Relaxed structures: amorphous SiO2/HfO2 with an oxide layer of 75% Mg and 25% Al

Each slab has the added oxide between SiO2 below and HfO2 above. Learned potentials melted, quenched and relaxed it. DFT then relaxed only its middle, for up to 12 steps.

A slab (Al2Hf24Mg6O105Si24), relaxed in r2SCAN:
161
Lattice="10.5 0 0 0 10.5 0 0 0 28" pbc="T T F"
O 5.676 0.878 5.138
O 5.989 3.707 5.271
O 4.788 8.552 5.354
O 7.83 5.786 5.546
O 5.156 6.067 5.901
Si 5.959 2.256 6.021
Si 6.423 5.077 6.047
O -0.001 6.681 5.993
O 2.629 6.923 6.033
Si 5.198 10.013 5.957
Si 4.192 7.309 6.26
O 2.158 2.069 6.415
O 1.403 4.589 6.41
Si 8.938 6.659 6.401
O 8.448 8.192 6.394
O 8.978 0.225 6.629
O 7.445 2.252 6.644
O 3.774 10.405 6.627
Si 1.363 6.176 6.733
O 10.113 2.678 6.936
O 6.44 9.789 6.979
O 4.737 2.256 7.121
Si 1.163 3.161 7.097
Si 3.377 1.341 7.211
Si 8.837 1.728 7.241
Si 8.029 9.513 7.187
O 6.666 4.734 7.641
O 8.926 6.031 7.911
O 4.245 7.67 7.858
O 1.363 6.406 8.361
O 6.693 7.176 8.482
Si 7.486 5.762 8.595
O 2.813 1.052 8.708
O 1.645 3.34 8.652
O 8.643 1.626 8.849
O 8.263 9.516 8.797
Si 5.213 7.354 9.098
O 0.409 0.668 9.163
Si 1.565 1.805 9.394
Si 9.719 10.071 9.509
O 0.117 8.644 9.564
Si 0.747 7.133 9.712
O 5.385 8.691 9.983
O 7.715 5.329 10.138
O 4.64 6.21 10.051
O 10.152 6.284 10.562
O 2.116 7.069 10.608
Mg 8.463 2.226 10.656
O 3.085 4.431 10.792
O 1.739 2.111 10.961
O 9.586 3.685 11.021
Si 3.296 6.024 10.96
O 9.311 0.104 11.075
Si 9.095 5.169 11.072
Si 6.174 8.933 11.329
O 7.759 8.692 11.486
Si 2.479 3.297 11.766
O 5.654 10.367 11.838
O 7.054 2.502 12.175
Si 8.785 9.658 12.314
O 3.621 6.404 12.5
O 5.625 7.967 12.531
O 3.578 2.55 12.705
O 1.496 4.155 12.711
O 8.544 5.505 12.651
Al 6.475 1.043 12.822
O 9.878 8.885 13.168
Mg 6.905 4.095 13.291
O 7.908 0.064 13.391
Si 4.878 6.815 13.418
Mg 4.704 9.467 13.611
O 5.635 5.486 13.873
O 2.993 10.188 14.076
O 5.49 0.701 14.263
Si 1.492 4.482 14.286
Si 8.999 5.433 14.264
Hf 3.611 1.752 14.494
O 0.072 5.233 14.479
O 4.573 7.737 14.727
O 8.153 4.2 14.849
Al 9.928 8.347 14.808
O 1.734 2.939 14.937
O 2.558 5.428 14.968
O 8.725 6.954 14.952
O 4.815 3.153 15.22
O 1.164 8.395 15.264
Mg 4.361 5.08 15.381
Si 2.127 9.736 15.35
Mg 7.364 10.454 15.353
O 1.325 0.492 15.847
O 9.146 9.341 16.086
O 3.679 1.122 16.571
O 3.069 9.132 16.632
O 6.804 1.349 16.716
O 6.593 9.197 16.699
O 9.863 1.418 16.797
Mg 4.894 7.989 16.759
Hf 1.21 2.417 16.886
O 10.164 3.891 16.906
O 6.65 3.87 17.004
O 3.102 3.513 17.129
O 6.355 6.665 17.135
O 10.252 6.967 17.064
Hf 8.162 7.722 17.063
Hf 5.009 2.604 17.191
Hf 8.386 2.72 17.165
Hf 1.684 7.565 17.244
O 3.529 6.501 17.279
Hf 10.033 0 18.241
Hf 3.246 10.496 18.294
O 1.417 1.037 18.436
Hf 6.729 5.21 18.423
Hf 10.17 5.284 18.38
Hf 6.617 10.454 18.354
Hf 2.988 4.948 18.451
O 8.406 6.345 18.582
O 1.335 9.007 18.639
O 8.359 1.128 18.682
O 4.965 1.188 18.707
O 1.433 6.25 18.743
O 8.403 9.06 18.709
O 1.28 3.762 18.844
O 8.405 3.864 18.845
O 4.904 4.111 18.828
O 4.825 9.107 18.75
O 3.123 4.987 20.479
O 6.62 4.99 20.479
O 10.114 4.991 20.479
O 3.121 10.237 20.48
O 6.621 10.241 20.48
O 10.114 10.242 20.481
O 3.126 2.461 20.671
O 6.626 2.464 20.676
O 10.126 2.465 20.677
O 3.127 7.712 20.672
O 6.627 7.714 20.677
O 10.125 7.716 20.677
Hf 1.376 3.578 20.963
Hf 4.876 3.579 20.963
Hf 8.374 3.581 20.966
Hf 1.377 8.828 20.964
Hf 4.877 8.828 20.965
Hf 8.375 8.831 20.968
Hf 3.126 0.992 22.063
Hf 6.626 0.993 22.066
Hf 10.125 0.995 22.066
Hf 3.126 6.241 22.062
Hf 6.626 6.241 22.065
Hf 10.125 6.244 22.064
O 1.373 4.948 22.431
O 4.876 4.947 22.435
O 8.371 4.951 22.438
O 1.373 10.199 22.433
O 4.876 10.198 22.436
O 8.371 10.202 22.44
O 1.378 2.14 22.49
O 4.874 2.14 22.49
O 8.377 2.143 22.492
O 1.378 7.389 22.489
O 4.875 7.389 22.491
O 8.377 7.392 22.492

A slab (Al2Hf24Mg6O105Si24), relaxed in r2SCAN:
161
Lattice="10.5 0 0 0 10.5 0 0 0 28" pbc="T T F"
O 1.223 1.496 5.386
O 0.797 4.043 5.379
O 8.543 4.627 5.355
O 10.306 6.548 5.377
O 5.775 4.204 5.616
O 3.434 2.932 5.67
O 0.224 9.252 5.714
Si 10.056 5 5.859
Si 1.808 2.898 5.995
Si 1.114 0.074 6.167
Si 7.151 4.893 6.179
O 6.842 6.506 6.211
O 2.092 7.518 6.207
O 2.669 10.062 6.22
Si 0.482 7.724 6.259
O 4.549 8.046 6.517
Si 4.738 3.371 6.573
Si 3.081 8.616 6.855
Si 5.918 7.465 7.148
O 5.706 2.26 7.343
O 0.391 0.531 7.535
O 10.038 4.964 7.49
O 1.788 3.089 7.632
O 7.397 4.171 7.625
O 6.677 8.809 7.63
O 8.363 1.619 7.72
O 4.088 4.281 7.769
O 0.072 7.45 7.834
Si 7.131 2.637 8.11
Si 9.507 0.617 8.343
O 5.611 6.534 8.44
O 2.691 8.867 8.42
O 8.942 9.605 8.447
Si 2.647 4.184 8.505
O 1.87 5.605 8.494
Si 0.286 5.98 8.515
Si 7.537 9.067 8.975
O 7.905 7.678 9.648
O 7.132 2.613 9.749
O 9.863 0.998 9.884
Si 3.005 8.552 9.945
O 10.279 6.01 10.024
Si 5.157 6.536 9.994
O 6.685 10.069 9.983
O 3.57 7.049 10.124
O 2.706 3.895 10.169
O 4.119 9.66 10.333
O 5.442 5.129 10.592
O 9.373 3.727 10.816
O 1.712 8.811 10.921
Si 5.573 9.359 10.929
O 5.804 7.735 10.967
Si 8.005 2.875 11.072
Si 9.475 0.331 11.312
Si 10.006 5.111 11.312
Mg 8.101 7.702 11.522
O 9.041 9.37 11.596
Si 2.463 4.11 11.777
O 8.482 1.51 11.903
O 1.012 4.926 12.053
O 0.448 0.457 12.192
O 7.224 3.604 12.268
Mg 5.5 4.381 12.274
Si 1.525 9.63 12.297
O 2.451 2.613 12.418
O 9.163 6.02 12.373
O 5.667 9.74 12.482
O 2.871 10.451 12.646
O 3.588 4.932 12.706
Si 2.985 1.402 13.402
Mg 0.652 6.599 13.467
O 7.134 7.819 13.473
O 0.946 8.639 13.453
Si 5.716 8.662 13.721
Mg 8.087 2.762 13.788
O 10.135 2.854 13.847
O 4.446 7.604 13.805
Al 0.204 1.255 13.863
O 5.754 5.453 13.892
O 4.397 1.714 14.01
Si 4.059 5.997 14.101
Hf 7.746 6.01 14.307
O 9.529 0.113 14.4
O 2.329 6.238 14.47
O 1.821 1.191 14.562
O 6.911 1.732 14.77
O 9.657 6.904 14.835
O 8.532 4.31 15.027
O 5.85 9.614 15.006
Mg 7.682 10.408 15.023
Hf 10.301 8.96 15.269
Al 10.144 3.671 15.403
Hf 5.297 1.341 15.807
O 4.177 5.567 15.764
O 8.529 8.835 16.158
O 7.321 6.352 16.296
O 0.519 2.529 16.449
O 0.361 4.997 16.39
O 3.581 2.581 16.451
O 3.832 0.01 16.608
Hf 2.201 6.216 16.553
O 0.673 10.147 16.572
O 7.194 0.44 16.83
O 0.726 7.588 16.839
Hf 2.031 1.145 16.864
Hf 5.445 6.407 17.15
Hf 9.35 6.589 17.084
O 3.557 7.527 17.314
O 5.742 2.537 17.652
O 9.07 2.955 18.007
O 5.914 8.116 18.004
Hf 7.613 9.262 17.995
Hf 7.563 1.819 18.223
Hf 0.397 3.702 18.197
O 2.355 4.978 18.226
Hf 4.104 9.325 18.171
Hf 3.938 3.355 18.276
O 9.163 8.034 18.436
Mg 0.394 9.166 18.355
O 2.092 2.447 18.487
O 5.318 5.063 18.504
O 9.572 5.349 18.595
O 2.244 10.161 18.619
O 8.94 0.185 18.678
O 5.73 10.471 18.725
O 3.942 1.557 20.249
O 7.447 1.557 20.25
O 0.435 1.56 20.255
O 0.445 6.812 20.263
O 3.951 6.811 20.255
O 7.446 6.81 20.258
O 3.946 4.283 20.44
O 7.445 4.282 20.449
O 3.942 9.531 20.448
O 0.443 4.286 20.453
O 0.441 9.532 20.455
O 7.445 9.529 20.451
Hf 2.192 0.149 20.738
Hf 5.694 0.145 20.732
Hf 9.191 0.149 20.739
Hf 2.196 5.402 20.739
Hf 5.696 5.401 20.737
Hf 9.193 5.402 20.745
Hf 0.442 2.814 21.839
Hf 3.944 2.814 21.831
Hf 7.442 2.809 21.836
Hf 0.443 8.065 21.849
Hf 3.944 8.063 21.842
Hf 7.443 8.062 21.845
O 2.191 1.522 22.206
O 5.694 1.518 22.201
O 9.189 1.519 22.212
O 2.202 6.77 22.214
O 5.694 6.767 22.215
O 9.192 6.769 22.221
O 2.197 3.962 22.261
O 5.691 3.959 22.262
O 9.191 3.961 22.269
O 2.193 9.213 22.269
O 5.693 9.211 22.265
O 9.191 9.213 22.273

A slab (Al2Hf24Mg6O105Si24), relaxed in r2SCAN:
161
Lattice="10.5 0 0 0 10.5 0 0 0 28" pbc="T T F"
O 4.267 8.167 5.133
O 5.078 5.465 5.186
O 4.216 2.88 5.261
O 3.462 0.288 5.376
O 9.48 2.924 5.573
O 6.843 3.628 5.625
O 1.594 2.156 5.655
Si 5.203 6.975 5.812
O 1.657 8.867 5.772
Si 3.172 1.799 5.932
Si 5.261 3.991 5.886
O 6.788 7.422 5.915
Si 3.259 9.254 5.883
O 10.28 0.239 6.008
O 8.656 5.58 6.096
O 9.494 8.159 6.144
Si 0.085 1.847 6.204
Si 8.335 3.964 6.2
Si 0.212 9.227 6.495
Si 8.275 7.118 6.576
O 4.516 6.729 7.252
O 3.427 1.845 7.543
O 4.916 3.97 7.499
O 3.715 9.208 7.454
O 0.013 2.103 7.806
O 8.313 3.641 7.781
O 0.502 9.185 8.114
O 8.092 7.309 8.196
Si 3.869 7.798 8.251
Si 4.4 2.756 8.472
Si 9.313 2.744 8.674
O 2.362 7.375 8.679
O 5.733 1.923 8.867
O 8.388 1.54 9.227
Si 1.06 8.136 9.245
O 10.32 7.143 9.534
O 4.816 7.983 9.531
Si 8.742 7.506 9.631
O 3.571 3.165 9.819
Si 6.942 1.771 9.909
O 9.892 3.675 9.856
O 8.502 9.058 10.055
O 8.005 6.544 10.696
O 1.541 8.693 10.691
O 6.708 0.47 10.821
O 7.045 3.109 10.828
Si 5.032 7.785 11.127
Si 7.531 9.637 11.211
Si 2.826 3 11.26
O 1.453 3.868 11.351
Si 10.34 4.026 11.371
O 2.325 1.477 11.56
O 6.4 8.544 11.558
O 4.862 6.337 11.69
O 9.972 5.505 11.873
O 3.962 8.863 11.864
Si 2.36 8.472 12.077
Si 8.511 6.148 12.191
O 9.284 3.015 12.296
Si 7.592 3.354 12.331
O 3.834 3.475 12.479
O 8.425 9.912 12.531
O 7.584 4.927 12.781
O 2.406 7.13 12.91
Si 2.383 0.76 13.028
Mg 3.671 5.546 12.982
O 1.812 9.717 12.997
O 8.536 7.39 13.185
O 4.001 0.8 13.36
O 6.582 2.637 13.356
Al 4.82 2.411 13.618
Mg 4.796 9.463 13.739
Si 8.254 8.884 13.808
O 0.756 4.276 14.029
O 1.298 1.308 14.092
Mg 10.373 2.631 14.073
O 6.692 9.052 14.281
O 3.826 5.938 14.915
O 0.989 6.784 14.957
Al 2.647 7.28 14.986
O 9.297 9.264 14.974
Mg 0.555 10.166 14.977
Si 0.332 5.338 15.129
O 3.479 8.871 15.074
O 8.928 2.491 15.305
O 4.504 2.602 15.263
O 9.182 5.517 15.346
Mg 7.716 4.135 15.416
Mg 6.648 9.137 16.169
O 6.064 4.607 16.528
O 0.611 4.755 16.687
O 5.276 0.144 16.78
O 0.007 0.315 16.812
Hf 4.332 5.66 16.882
O 5.324 7.644 16.862
O 7.87 0.234 17.032
O 2.689 0.436 16.972
Hf 3.998 2.039 17.031
O 2.732 7.339 16.956
O 7.896 7.664 17.078
Hf 9.128 1.963 17.202
O 3.207 3.961 17.187
O 10.459 7.545 17.201
Hf 3.886 9.145 17.233
O 8.396 3.937 17.364
Hf 9.325 5.863 17.45
Hf 9.328 9.186 17.494
O 5.536 2.308 18.319
O 0.288 2.364 18.309
Hf 1.372 0.552 18.53
Hf 1.576 4.09 18.478
Hf 6.696 4.061 18.496
Hf 6.53 0.447 18.587
Hf 1.424 7.403 18.603
Hf 6.514 7.459 18.62
O 5.427 5.703 18.709
O 5.414 9.214 18.818
O 0.198 5.673 18.935
O 2.73 9.176 18.938
O 0.233 9.345 18.909
O 7.966 2.06 18.977
O 2.735 2.172 18.981
O 2.735 5.771 19.013
O 7.943 5.821 19.007
O 7.977 9.247 19.071
O 1.579 0.481 20.673
O 6.829 0.478 20.673
O 1.579 3.979 20.674
O 6.826 3.98 20.674
O 1.579 7.48 20.672
O 6.829 7.476 20.672
O 4.106 0.48 20.874
O 9.359 0.477 20.872
O 4.107 3.983 20.873
O 9.357 3.975 20.874
O 4.108 7.481 20.871
O 9.357 7.478 20.87
Hf 2.996 2.231 21.157
Hf 8.246 2.226 21.159
Hf 2.995 5.732 21.158
Hf 8.246 5.727 21.157
Hf 2.996 9.229 21.157
Hf 8.247 9.228 21.157
Hf 0.335 0.476 22.26
Hf 5.582 0.479 22.26
Hf 0.333 3.975 22.26
Hf 5.581 3.98 22.261
Hf 0.332 7.476 22.259
Hf 5.584 7.478 22.259
O 1.63 2.228 22.63
O 6.877 2.228 22.629
O 1.63 5.73 22.631
O 6.881 5.731 22.632
O 1.63 9.228 22.63
O 6.879 9.231 22.629
O 4.436 2.232 22.686
O 9.689 2.225 22.685
O 4.439 5.732 22.684
O 9.69 5.726 22.682
O 4.438 9.229 22.684
O 9.689 9.226 22.684

A slab (Al2Hf24Mg6O105Si24), relaxed in r2SCAN:
161
Lattice="10.5 0 0 0 10.5 0 0 0 28" pbc="T T F"
O 6.141 0.869 5.122
O 4.824 8.987 5.243
O 6.362 3.542 5.348
O 5.346 5.989 5.3
O 8.602 1.873 5.409
O 3.577 0.885 5.742
Si 7.016 2.098 5.749
Si 4.957 0.007 5.85
O 0.947 1.643 5.883
O 10.083 3.88 5.872
O 9.335 6.486 5.933
Si 5.143 7.518 5.91
O 1.465 5.712 5.976
Si 9.977 2.309 6.218
Si 5.979 4.816 6.278
Si 10.425 5.354 6.428
O 6.708 7.78 6.39
O 1.809 9.721 6.534
Si 2.174 0.802 6.563
Si 7.979 6.825 6.808
O 3.753 7.246 6.773
O 7.331 5.355 6.997
Si 2.366 6.455 7.127
O 6.782 2.084 7.361
O 5.356 10.391 7.447
O 5.014 4.557 7.559
O 1.222 7.476 7.672
O 9.706 1.882 7.764
Si 1.21 9.049 7.882
O 10.347 5.186 8.043
O 8.545 7.534 8.128
Si 6.513 0.741 8.219
O 2.41 1.189 8.159
O 10.334 9.829 8.157
O 7.905 10.429 8.237
O 2.702 5.34 8.254
Si 9.359 0.531 8.598
Si 4.13 4.897 8.875
O 2.312 9.268 9.053
O 8.026 4.08 9.243
Si 9.496 4.683 9.361
Si 2.43 0.307 9.6
O 4.843 6.237 9.595
O 6.138 1.091 9.746
Si 8.758 7.447 9.737
O 3.99 3.738 9.952
O 5.335 8.921 10.126
O 9.298 1.056 10.165
Mg 6.821 2.977 10.202
O 10.379 3.591 10.233
O 9.463 6.068 10.247
O 3.817 0.505 10.424
O 7.236 7.141 10.423
O 9.392 8.686 10.427
Si 5.611 7.368 10.457
O 1.242 0.509 10.599
Si 5.285 10.46 10.749
Si 9.683 2.407 11.074
Mg 10.269 10.05 11.41
Si 3.956 3.73 11.6
O 8.2 2.782 11.653
O 5.519 3.263 11.82
O 5.964 0.094 12.147
O 2.735 2.806 12.061
O 5.492 7.033 12.077
O 0.119 1.983 12.331
O 3.739 5.17 12.271
Mg 7.503 6.638 12.382
O 9.106 9.854 13.02
Si 1.516 2.423 13.069
Si 4.337 6.406 13.162
Hf 6.98 3.303 13.258
Mg 7.302 0.004 13.509
O 3.255 7.52 13.457
O 7.792 5.049 13.551
O 8.381 7.468 13.888
O 0.441 8.095 13.858
O 2.092 1.282 14.045
O 1.055 3.664 13.981
Si 9.465 8.703 14.093
O 7.688 1.815 14.278
O 5.244 5.922 14.392
O 5.712 3.344 14.844
Al 8.494 5.996 14.896
Hf 2.029 7.87 15.028
O 2.3 5.655 15.149
Si 0.967 4.715 15.194
O 10.089 5.502 15.151
O 6.31 10.345 15.169
O 3.504 9.299 15.523
O 9.069 9.23 15.576
Hf 2.498 0.612 15.817
O 1.088 9.721 15.795
Hf 6.463 1.755 15.94
Hf 5.614 4.985 16.18
Al 5.036 9.818 16.19
O 7.576 5.986 16.425
O 4.464 1.064 16.485
O 1.117 4.048 16.694
Hf 9.9 0.021 16.803
O 1.421 7.092 16.862
O 8.211 1.215 16.974
O 4.409 6.535 17.022
O 1.026 1.371 17.067
O 4.19 3.963 17.133
O 6.839 3.516 17.189
Hf 2.717 5.363 17.403
O 5.533 9.134 17.665
Hf 8.123 5.866 18.426
O 10.419 9.508 18.361
Hf 0.898 2.974 18.548
O 9.148 4.152 18.534
O 2.683 9.13 18.524
Hf 7.97 2.456 18.613
Hf 1.039 7.856 18.617
Hf 4.499 7.862 18.613
Mg 4.321 2.601 18.715
Mg 1.479 0.107 18.916
O 2.305 4.221 18.949
O 9.734 6.805 19.006
O 9.84 1.589 19.106
O 2.557 1.652 19.111
O 6.176 1.746 19.101
O 6.291 6.55 19.068
O 2.73 6.678 19.098
O 7.979 8.058 20.75
O 0.977 2.808 20.757
O 4.471 2.811 20.756
O 7.979 2.808 20.754
O 0.976 8.058 20.752
O 4.471 8.06 20.752
O 0.98 0.282 20.947
O 4.479 0.285 20.946
O 7.98 0.283 20.948
O 0.982 5.53 20.948
O 4.479 5.534 20.947
O 7.981 5.532 20.942
Hf 2.729 1.402 21.24
Hf 6.23 1.4 21.238
Hf 9.731 1.4 21.24
Hf 6.231 6.65 21.233
Hf 9.731 6.649 21.235
Hf 2.729 6.651 21.239
Hf 0.98 4.065 22.341
Hf 4.479 4.068 22.339
Hf 7.981 4.066 22.335
Hf 0.979 9.313 22.337
Hf 4.478 9.317 22.337
Hf 7.98 9.312 22.335
O 2.728 2.775 22.712
O 6.228 2.776 22.706
O 9.73 2.773 22.71
O 2.727 8.024 22.708
O 6.229 8.024 22.701
O 9.729 8.021 22.705
O 2.732 5.217 22.768
O 6.232 5.216 22.762
O 9.728 5.215 22.764
O 2.73 10.466 22.766
O 6.229 10.464 22.765
O 9.73 10.463 22.767

A slab (Al2Hf24Mg6O105Si24), relaxed in r2SCAN:
161
Lattice="10.5 0 0 0 10.5 0 0 0 28" pbc="T T F"
O 1.266 4.502 5.191
O 0.423 7.21 5.3
O 9.204 5.132 5.368
O 2.024 1.841 5.517
O 6.231 4.824 5.556
O 7.524 7.031 5.625
O 1.295 9.807 5.584
O 9.134 9.117 5.739
O 6.347 9.361 5.706
Si 0.225 5.643 5.756
O 3.734 3.728 5.9
Si 2.143 3.384 6.02
Si 7.704 5.474 5.963
Si 0.193 8.676 6.024
O 3.873 10.435 6.108
Si 2.305 0.413 6.25
Si 7.675 8.526 6.186
Si 4.957 4.532 6.585
Si 5.14 9.681 6.781
O 4.251 5.845 7.223
O 0.579 5.734 7.349
O 7.866 5.01 7.511
O 4.654 8.32 7.52
O 1.551 3.405 7.562
O 0.396 8.59 7.616
O 2.048 0.667 7.834
O 5.615 3.677 7.801
O 7.579 8.41 7.812
O 5.914 10.472 7.983
O 7.849 2.363 8.25
Si 7.139 3.821 8.331
Si 4.088 7.032 8.31
Si 1.022 4.642 8.474
O 2.556 7.418 8.661
Si 7.001 9.549 8.806
Si 1.189 8.236 8.964
O 10.42 1.388 9.07
O 8.295 10.473 9.122
Si 1.405 0.769 9.279
Si 8.823 1.48 9.254
O 10.253 4.229 9.489
O 4.83 6.591 9.709
O 1.967 4.836 9.8
O 1.393 9.666 9.788
O 7.044 4.223 9.896
O 0.159 7.425 9.9
O 6.467 8.973 10.193
O 2.369 1.46 10.342
O 5.774 1.891 10.448
Mg 6.822 7.055 10.485
O 8.466 2.138 10.684
Si 7.006 2.869 10.816
Mg 3.905 2.587 10.937
Si 0.691 4.439 10.866
O 4.038 4.447 11.332
Si 4.479 5.952 11.348
O 8.472 6.551 11.3
Si 10.007 7.021 11.351
Mg 5.71 10.467 11.381
O 3.868 9.717 11.545
Mg 2.001 10.337 11.74
O 0.368 5.705 11.786
O 0.665 3.248 11.94
O 5.937 6.208 11.968
O 3.521 7.1 12.051
O 0.306 0.664 12.229
O 6.949 3.332 12.381
O 10.197 8.148 12.475
O 7.224 0.663 12.597
Si 3.829 8.573 12.695
O 4.899 1.695 12.824
Si 0.805 2.014 12.995
O 2.416 1.941 13.142
Mg 7.412 5.616 13.065
Si 6.509 1.954 13.213
Mg 9.127 0.522 13.289
O 5.236 8.75 13.474
O 2.403 9.097 13.472
Si 3.775 2.003 14.012
Al 9.482 8.083 14.068
O 8.505 9.497 14.229
O 10.473 1.903 14.373
O 8.097 7.036 14.437
O 4.193 3.436 14.594
O 6.796 2.224 14.734
O 6.993 4.813 14.789
Hf 6.647 8.856 14.882
Si 1.962 8.625 15.015
O 3.836 0.822 15.061
O 0.467 7.852 15.097
Al 5.776 3.663 15.33
O 3.097 7.542 15.304
O 6.341 10.326 16.036
O 5.859 7.467 16.142
O 1.833 9.805 16.155
Hf 7.372 6.102 16.325
O 9.174 0.088 16.543
O 9.268 5.204 16.534
O 2.04 2.408 16.597
O 8.944 2.583 16.614
O 5.382 4.97 16.587
Hf 0.146 1.547 16.683
O 5.565 2.426 16.781
O 1.997 5.559 16.751
Hf 3.951 6.58 16.835
Hf 7.386 1.264 16.972
Hf 3.756 1.454 16.966
Hf 0.162 6.568 16.991
O 8.659 7.715 17.045
O 3.449 7.99 18.024
Hf 9.168 9.375 18.126
Hf 2.037 4.043 18.153
Hf 9.009 3.958 18.185
O 0.432 8.139 18.185
Hf 2.099 9.34 18.224
O 0.288 2.922 18.258
Hf 5.547 3.91 18.314
O 3.741 2.933 18.42
O 7.29 5.386 18.385
O 0.36 0.237 18.464
O 3.548 0.253 18.488
O 7.307 2.818 18.495
O 7.558 0.1 18.588
O 3.865 5.41 18.62
O 0.243 5.42 18.652
O 2.065 4.282 20.278
O 5.568 4.274 20.281
O 9.065 4.278 20.278
O 2.06 9.528 20.278
O 5.566 9.525 20.283
O 9.056 9.528 20.281
O 5.565 1.55 20.486
O 2.065 1.553 20.48
O 9.063 1.553 20.482
O 2.063 6.805 20.464
O 5.562 6.799 20.471
O 9.06 6.802 20.468
Hf 0.312 0.438 20.767
Hf 3.813 0.438 20.774
Hf 7.314 0.436 20.775
Hf 0.311 5.688 20.756
Hf 3.811 5.686 20.762
Hf 7.312 5.683 20.762
Hf 2.065 3.024 21.864
Hf 5.567 3.021 21.868
Hf 9.067 3.024 21.866
Hf 2.061 8.269 21.857
Hf 5.563 8.266 21.862
Hf 9.061 8.267 21.86
O 0.314 4.313 22.229
O 3.812 4.312 22.234
O 7.317 4.311 22.236
O 0.308 9.558 22.232
O 3.808 9.557 22.236
O 7.31 9.555 22.241
O 0.316 1.872 22.295
O 3.814 1.872 22.3
O 7.316 1.87 22.303
O 0.313 7.117 22.284
O 3.809 7.117 22.288
O 7.312 7.115 22.288

A slab (Al2Hf24Mg6O105Si24), relaxed in r2SCAN:
161
Lattice="10.5 0 0 0 10.5 0 0 0 28" pbc="T T F"
O 4.432 2.27 5.096
O 1.666 3.479 5.213
O 6.175 0.134 5.381
O 9.395 3.806 5.44
O 7.003 2.709 5.514
Si 5.783 1.675 5.823
Si 3.135 2.977 5.829
O 8.606 9.774 5.765
O 6.801 7.912 6.038
O 7.207 5.324 6.056
O 0.163 8.031 6.088
Si 0.353 3.848 6.164
Si 7.929 3.869 6.167
Si 7.053 9.508 6.208
O 0.58 0.2 6.321
O 3.737 4.37 6.394
O 2.503 6.864 6.541
Si 10.016 9.482 6.504
O 2.725 1.775 6.834
O 0.433 5.36 6.781
Si 6.63 6.561 6.943
Si 0.928 6.899 6.994
Si 3.577 5.791 7.14
O 5.041 6.431 7.232
Si 1.262 1.297 7.324
O 0.365 2.667 7.311
O 5.627 1.62 7.458
O 8.175 3.65 7.753
O 6.676 9.743 7.78
O 9.646 9.429 8.073
O 7.392 6.573 8.388
Si 6.426 0.661 8.515
O 0.65 7.372 8.549
O 2.892 5.455 8.571
O 1.536 0.612 8.753
O 7.923 1.244 8.778
Si 8.187 2.805 9.138
Si 10.28 8.547 9.264
Si 7.432 7.334 9.781
O 5.593 0.493 9.866
O 8.953 7.894 10.02
O 5.971 8.039 10.081
O 9.429 2.965 10.207
Si 3.054 5.314 10.183
Si 1.746 0.107 10.266
O 0.653 9.399 10.316
O 7.089 3.097 10.361
O 4.637 5.64 10.446
O 2.655 3.794 10.574
O 3.258 10.085 10.629
O 2.147 6.35 11.041
Si 4.597 0.407 11.131
O 7.209 6.346 11.097
Si 5.561 6.766 11.123
O 1.52 1.4 11.221
Si 8.326 2.988 11.478
O 4.078 1.871 11.614
Si 2.6 2.565 11.628
O 10.318 5.563 11.99
Mg 9.016 7.364 12.076
Si 1.139 6.516 12.329
O 8.474 9.162 12.435
O 5.427 10.401 12.444
O 8.481 1.716 12.462
O 8.249 4.209 12.486
O 4.904 7.228 12.47
O 0.442 7.936 12.559
Al 6.962 9.635 13.004
O 2.283 3.072 13.105
Si 9.377 5.04 13.283
O 1.798 5.973 13.7
O 8.71 6.391 13.791
Mg 9.928 9.125 13.88
Si 8.586 1.436 14.099
Si 5.196 7.369 14.104
O 6.46 8.396 14.109
O 7.237 0.409 14.244
O 10.023 0.666 14.347
O 10.249 4.226 14.327
O 3.205 0.698 14.622
Hf 5.094 1.101 14.644
O 5.783 5.905 14.566
Hf 1.7 4.038 14.681
O 3.945 7.976 14.812
O 8.165 2.624 15.077
Mg 2.287 7.261 15.147
O 5.421 2.953 15.185
O 0.995 8.931 15.306
Hf 1.412 0.452 15.412
Mg 7.661 6.876 15.361
O 8.867 8.587 15.521
Al 4.966 4.691 15.559
O 3.245 4.836 15.56
O 1.374 2.51 16.051
Mg 7.203 9.536 16.075
O 5.659 0.437 16.404
O 6.328 7.777 16.525
O 1.453 6.653 16.815
Hf 10.25 7.862 16.771
O 8.324 0.653 16.86
Hf 7.196 2.329 16.864
O 8.96 6.3 16.858
O 5.452 5.173 17.194
O 1.707 0.345 17.311
O 5.382 2.539 17.94
O 8.009 3.694 17.922
Hf 1.497 2.311 18.122
O 0.383 4.074 18.236
O 10.121 9.085 18.25
Hf 5.663 7.655 18.263
O 4.205 9.145 18.4
Hf 5.293 0.402 18.542
O 2.949 3.806 18.453
Hf 8.906 5.289 18.549
Hf 1.782 5.565 18.491
O 6.889 9.332 18.535
Hf 8.793 10.481 18.662
Hf 4.861 4.27 18.769
Mg 2.41 9.886 18.864
O 3.716 6.317 19.042
O 3.422 1.174 19.114
O 7.133 1.277 19.12
O 10.455 1.34 19.078
O 7.12 6.397 19.116
O 0.076 6.503 19.116
O 1.82 5.212 20.728
O 5.319 5.215 20.726
O 8.829 5.213 20.728
O 1.821 10.462 20.727
O 5.322 10.466 20.727
O 8.829 10.462 20.728
O 1.82 2.49 20.923
O 5.317 2.493 20.92
O 8.818 2.491 20.925
O 1.817 7.74 20.927
O 5.317 7.742 20.923
O 8.814 7.739 20.926
Hf 0.069 1.377 21.211
Hf 3.568 1.379 21.21
Hf 7.067 1.381 21.212
Hf 0.066 6.627 21.213
Hf 3.566 6.63 21.212
Hf 7.065 6.629 21.213
Hf 1.82 3.964 22.312
Hf 5.318 3.965 22.311
Hf 8.821 3.964 22.312
Hf 1.818 9.215 22.313
Hf 5.318 9.215 22.312
Hf 8.818 9.214 22.312
O 0.07 0.007 22.685
O 3.567 0.01 22.683
O 7.07 0.009 22.682
O 0.069 2.818 22.734
O 3.57 2.818 22.737
O 7.066 2.819 22.736
O 0.07 5.258 22.687
O 3.568 5.26 22.685
O 7.069 5.258 22.682
O 0.065 8.067 22.737
O 3.568 8.069 22.738
O 7.064 8.068 22.74
